Relaxed structures: bilayer SiSb2Te4

The layers stand free in vacuum.

The bilayer (4 Sb, 2 Si and 8 Te atoms), relaxed in r2SCAN+rVV10:
14
Lattice="4.2132 0 0 -2.1066 3.6488 0 0 0 38.88" pbc="T T F"
Te 0 0 7.187
Sb 2.107 1.216 8.905
Te 0 2.433 10.952
Si 0 0 12.555
Te 2.107 1.216 14.156
Sb 0 2.433 16.202
Te 0 0 17.932
Te 2.107 1.216 20.948
Sb 0 2.433 22.678
Te 0 0 24.724
Si 2.107 1.216 26.325
Te 0 2.433 27.928
Sb 0 0 29.975
Te 2.107 1.216 31.693

One layer alone (2 Sb, 1 Si and 4 Te atoms), relaxed in r2SCAN+rVV10:
7
Lattice="4.2132 0 0 -2.1066 3.6488 0 0 0 38.88" pbc="T T F"
Te 2.107 1.216 20.953
Sb 0 2.433 22.672
Te 0 0 24.719
Si 2.107 1.216 26.324
Te 0 2.432 27.929
Sb 0 0 29.977
Te 2.107 1.216 31.696
